Relaxed surfaces of BiCl3 (P-3)

Miller indices refer to the conventional cell with roughly a = 7.4 Å, c = 4.4 Å. A slab's termination, or an adsorbate's site, needn't be the most stable one. Unless it was free, the lattice is the bulk crystal's, which may come from another functional.

A (0001) slab (6 Bi and 18 Cl atoms), relaxed in r2SCAN+rVV10:
24
Lattice="7.4155 0 0 -3.7077 6.422 0 0 0 25.4789" pbc="T T F"
Cl 0.949 2.494 6.688
Cl -2.022 4.353 6.688
Cl 1.073 5.997 6.688
Bi 3.708 2.141 7.689
Bi 0 4.281 8.281
Cl 2.5 0.473 9.225
Cl 5.755 1.929 9.225
Cl 2.868 4.02 9.225
Cl 0.829 2.446 11.548
Cl -2.003 4.481 11.548
Cl 1.175 5.916 11.548
Bi 3.708 2.141 12.324
Bi 0 4.281 13.155
Cl 2.533 0.506 13.931
Cl 5.711 1.941 13.931
Cl 2.879 3.976 13.931
Cl 0.84 2.402 16.254
Cl -2.047 4.493 16.254
Cl 1.207 5.949 16.254
Bi 3.708 2.141 17.198
Bi 0 4.281 17.79
Cl 2.635 0.425 18.791
Cl 5.73 2.069 18.791
Cl 2.759 3.928 18.791

A (0001) slab (10 Bi and 30 Cl atoms), relaxed in r2SCAN+rVV10 with the first 16 atoms held:
40
Lattice="7.4155 0 0 -3.7077 6.422 0 0 0 34.2746" pbc="T T F"
Bi 0 4.281 13.278
Cl 2.52 0.551 13.851
Cl 5.678 1.907 13.851
Cl 2.925 3.964 13.851
Cl 0.783 2.458 16.026
Cl -1.97 4.515 16.026
Cl 1.187 5.871 16.026
Bi 3.708 2.141 16.599
Bi 0 4.281 17.676
Cl 2.52 0.551 18.249
Cl 5.678 1.907 18.249
Cl 2.925 3.964 18.249
Cl 0.783 2.458 20.423
Cl -1.97 4.515 20.423
Cl 1.187 5.871 20.423
Bi 3.708 2.141 20.997
Cl 0.939 2.5 6.807
Cl -2.012 4.358 6.807
Cl 1.073 5.985 6.807
Bi 3.708 2.141 7.75
Bi 0 4.281 8.423
Cl 2.489 0.494 9.304
Cl 5.743 1.908 9.304
Cl 2.892 4.02 9.304
Cl 0.816 2.47 11.586
Cl -1.977 4.481 11.586
Cl 1.161 5.893 11.586
Bi 3.708 2.141 12.182
Bi 0 4.281 22.092
Cl 2.547 0.529 22.689
Cl 5.684 1.941 22.689
Cl 2.892 3.952 22.689
Cl 0.816 2.402 24.971
Cl -2.035 4.514 24.971
Cl 1.219 5.928 24.971
Bi 3.708 2.141 25.852
Bi 0 4.281 26.524
Cl 2.635 0.437 27.468
Cl 5.72 2.064 27.468
Cl 2.768 3.922 27.468
